Relaxed crystal structures

Cs2Au2P2S6 (C2/m), relaxed in r2SCAN+rVV10:
{"group": "C2/m", "cell": {"a": 12.511, "b": 7.08, "c": 7.906, "beta": 111.98}, "sites": [["Cs", "4i", 0.2063, 0, 0.7317], ["Au", "4g", 0, 0.2542, 0], ["P", "4i", 0.4709, 0, 0.3463], ["S", "4i", 0.3009, 0, 0.2291], ["S", "8j", 0.0527, 0.2566, 0.3112]]}

LaPS (P21/m), relaxed in r2SCAN+rVV10:
{"group": "P2_1/m", "cell": {"a": 5.685, "b": 5.615, "c": 8.677, "beta": 91.22}, "sites": [["La", "2e", 0.989, 0.25, 0.2975], ["La", "2e", 0.4901, 0.75, 0.2754], ["P", "4f", 0.1907, 0.0488, 0.0062], ["S", "2e", 0.0049, 0.25, 0.6333], ["S", "2e", 0.5043, 0.75, 0.6275]]}

AgIn2PS2 (I-4m2), relaxed in r2SCAN+rVV10:
{"group": "I-4m2", "cell": {"a": 4.084, "c": 17.76}, "sites": [["Ag", "2a", 0, 0, 0], ["In", "4e", 0, 0, 0.3338], ["P", "2d", 0, 0.5, 0.75], ["S", "4f", 0, 0.5, 0.0851]]}

Cd3SnP2S2 (Pmc21), relaxed in r2SCAN+rVV10:
{"group": "Pmc2_1", "cell": {"a": 4.104, "b": 14.427, "c": 6.79}, "sites": [["Sn", "2a", 0, 0.0798, 0.5], ["Cd", "2b", 0.5, 0.1639, 0.0059], ["Cd", "2b", 0.5, 0.3329, 0.5264], ["Cd", "2a", 0, 0.4166, 0.0277], ["P", "2a", 0, 0.0821, 0.8704], ["P", "2b", 0.5, 0.1681, 0.3835], ["S", "2b", 0.5, 0.3333, 0.8999], ["S", "2a", 0, 0.418, 0.4015]]}

In2GaPS2 (P3m1), relaxed in r2SCAN+rVV10:
{"group": "P3m1", "cell": {"a": 3.867, "c": 11.236}, "sites": [["S", "1b", "1/3", "2/3", 0], ["In", "1a", 0, 0, 0.1058], ["Ga", "1a", 0, 0, 0.3395], ["P", "1b", "1/3", "2/3", 0.4136], ["In", "1b", "1/3", "2/3", 0.6362], ["S", "1c", "2/3", "1/3", 0.7364]]}

InSnPS (P3m1), relaxed in r2SCAN+rVV10:
{"group": "P3m1", "cell": {"a": 3.945, "c": 8.113}, "sites": [["S", "1c", "2/3", "1/3", 0], ["In", "1b", "1/3", "2/3", 0.1364], ["P", "1b", "1/3", "2/3", 0.443], ["Sn", "1a", 0, 0, 0.6017]]}

GeP2S (Pmn21), relaxed in r2SCAN+rVV10:
{"group": "Pmn2_1", "cell": {"a": 3.399, "b": 10.721, "c": 4.508}, "sites": [["P", "2a", 0, 0.098, 0], ["P", "2a", 0, 0.9014, 0.175], ["Ge", "2a", 0, 0.3757, 0.4084], ["S", "2a", 0, 0.5963, 0.5476]]}

In3PS2 (P3m1), relaxed in r2SCAN+rVV10:
{"group": "P3m1", "cell": {"a": 3.992, "c": 11.335}, "sites": [["S", "1b", "1/3", "2/3", 0], ["In", "1a", 0, 0, 0.0988], ["In", "1a", 0, 0, 0.3448], ["P", "1b", "1/3", "2/3", 0.4349], ["In", "1b", "1/3", "2/3", 0.6543], ["S", "1c", "2/3", "1/3", 0.746]]}
